Relaxed surfaces of TiCuGe (I4/mmm)

Miller indices refer to the conventional cell with roughly a = 3.6 Å, c = 13.1 Å. A slab's termination, or an adsorbate's site, needn't be the most stable one. Unless it was free, the lattice is the bulk crystal's, which may come from another functional.

A (112) slab (10 Cu, 10 Ge and 10 Ti atoms), relaxed in r2SCAN:
30
Lattice="5.1392 0 0 0 7.0509 0 0 0 25.39" pbc="T T F"
Ge 0 0.694 7.244
Ti 2.57 1.134 7.752
Cu 1.227 5.689 7.977
Cu 3.912 5.689 7.977
Ge 2.57 3.645 8.166
Ti 0 3.009 8.364
Ge 2.57 6.781 9.815
Ti 0 0.222 9.912
Cu 1.294 4.685 10.287
Cu 3.845 4.685 10.287
Ti 2.57 2.197 10.636
Ge 0 2.626 10.88
Ge 0 5.863 12.146
Ti 2.57 6.315 12.328
Cu 1.285 3.773 12.695
Cu 3.854 3.773 12.695
Ti 0 1.231 13.062
Ge 2.57 1.684 13.244
Ge 2.57 4.921 14.51
Ti 0 5.349 14.754
Cu 1.276 2.862 15.103
Cu 3.864 2.862 15.103
Ti 2.57 0.274 15.478
Ge 0 0.766 15.575
Ti 2.57 4.538 17.026
Ge 0 3.902 17.224
Cu 1.342 1.857 17.413
Cu 3.797 1.857 17.413
Ti 0 6.413 17.638
Ge 2.57 6.853 18.145

A (001) slab (4 Cu, 4 Ge and 4 Ti atoms), relaxed in r2SCAN:
12
Lattice="3.6339 0 0 0 3.6339 0 0 0 25.7134" pbc="T T F"
Ti 0 0 7.525
Ge 1.817 1.817 7.61
Cu 1.817 0 9.57
Cu 0 1.817 9.57
Ge 1.817 1.817 11.337
Ti 0 0 11.782
Ti 1.817 1.817 13.931
Ge 0 0 14.376
Cu 1.817 0 16.143
Cu 0 1.817 16.143
Ge 0 0 18.103
Ti 1.817 1.817 18.188

A (110) slab (10 Cu, 10 Ge and 10 Ti atoms), relaxed in r2SCAN with the first 12 atoms held:
30
Lattice="5.1392 0 0 -2.5696 6.566 0 0 0 26.2632" pbc="T T F"
Ge 0 1.748 11.204
Ti 2.57 2.224 11.204
Ti 0 4.342 11.204
Ge 2.57 4.818 11.204
Cu 1.285 0 12.489
Cu 3.854 0 12.489
Ge 2.57 1.748 13.774
Ti 0 2.224 13.774
Ti 2.57 4.342 13.774
Ge 0 4.818 13.774
Cu 1.285 0 15.059
Cu 3.854 0 15.059
Cu 1.211 0 7.583
Cu 3.928 0 7.583
Ge 2.57 1.863 8.39
Ge 0 4.703 8.39
Ti 0 2.186 8.71
Ti 2.57 4.38 8.71
Cu 1.344 0 9.993
Cu 3.795 0 9.993
Ge 0 1.697 16.311
Ge 2.57 4.869 16.311
Ti 2.57 2.257 16.362
Ti 0 4.309 16.362
Cu 1.307 0 17.742
Cu 3.832 0 17.742
Ti 0 2.313 18.732
Ti 2.57 4.253 18.732
Ge 2.57 1.739 19.018
Ge 0 4.827 19.018

A (114) slab (12 Cu, 12 Ge and 12 Ti atoms), relaxed in r2SCAN:
36
Lattice="5.1392 0 0 2.5696 8.3381 0 0 0 25.5351" pbc="T T F"
Ti 2.57 0.35 7.531
Ge 5.139 0.747 7.463
Ge 2.57 4.952 7.626
Cu 1.34 2.799 7.796
Cu 3.8 2.799 7.796
Ti 5.139 5.258 8.239
Ti 2.57 6.998 9.238
Ge 5.139 7.369 9.668
Cu 1.268 1.194 9.752
Cu 3.871 1.194 9.752
Ge 5.139 3.352 9.858
Ti 2.57 3.76 10.08
Ti 5.139 5.421 11.407
Ge 2.57 5.816 11.651
Ge 2.57 1.788 11.816
Cu 3.849 7.96 11.756
Cu 6.43 7.96 11.756
Ti 5.139 2.161 12.16
Ti 2.57 3.847 13.375
Ge 5.139 4.221 13.719
Cu 3.849 6.387 13.779
Cu 6.43 6.387 13.779
Ge 5.139 0.193 13.884
Ti 2.57 0.587 14.129
Ti 5.139 2.249 15.455
Ge 2.57 2.657 15.677
Cu 3.838 4.815 15.783
Cu 6.441 4.815 15.783
Ge 5.139 6.978 15.867
Ti 2.57 7.349 16.297
Ti 2.57 0.751 17.296
Cu 1.23 3.21 17.739
Cu 3.909 3.21 17.739
Ge 5.139 1.057 17.909
Ti 5.139 5.659 18.004
Ge 2.57 5.262 18.072

A (110) slab (20 Cu, 20 Ge and 20 Ti atoms), relaxed in r2SCAN:
60
Lattice="5.1392 0 0 0 13.132 0 0 0 27.548" pbc="T T F"
Ge 2.57 1.689 7.274
Ge 0 4.877 7.274
Ti 0 2.363 7.597
Ti 2.57 4.203 7.597
Cu 1.341 0.063 8.697
Cu 3.798 0.063 8.697
Cu 1.229 6.503 8.697
Cu 3.911 6.503 8.697
Ge 2.57 8.359 9.59
Ge 0 11.339 9.59
Ti 2.57 2.23 9.95
Ti 0 4.336 9.95
Ge 0 1.737 10.015
Ge 2.57 4.829 10.015
Ti 0 8.798 9.986
Ti 2.57 10.9 9.986
Cu 1.293 6.596 11.212
Cu 3.846 6.596 11.212
Cu 1.276 13.102 11.212
Cu 3.863 13.102 11.212
Ti 2.57 8.798 12.393
Ti 0 10.9 12.393
Ge 2.57 1.749 12.542
Ti 0 2.237 12.525
Ti 2.57 4.329 12.525
Ge 0 4.817 12.542
Ge 0 8.309 12.485
Ge 2.57 11.389 12.485
Cu 1.285 0 13.774
Cu 3.854 0 13.774
Cu 1.285 6.566 13.774
Cu 3.854 6.566 13.774
Ge 2.57 8.315 15.006
Ti 0 8.803 15.023
Ti 2.57 10.895 15.023
Ge 0 11.383 15.006
Ge 0 1.743 15.063
Ge 2.57 4.823 15.063
Ti 2.57 2.232 15.155
Ti 0 4.334 15.155
Cu 1.293 0.03 16.336
Cu 3.846 0.03 16.336
Cu 1.276 6.536 16.336
Cu 3.863 6.536 16.336
Ge 0 8.303 17.533
Ge 2.57 11.395 17.533
Ti 0 2.232 17.562
Ti 2.57 4.334 17.562
Ti 2.57 8.796 17.598
Ti 0 10.902 17.598
Ge 2.57 1.793 17.958
Ge 0 4.773 17.958
Cu 1.341 6.629 18.851
Cu 3.798 6.629 18.851
Cu 1.229 13.069 18.851
Cu 3.911 13.069 18.851
Ti 0 8.929 19.951
Ti 2.57 10.769 19.951
Ge 2.57 8.255 20.274
Ge 0 11.443 20.274
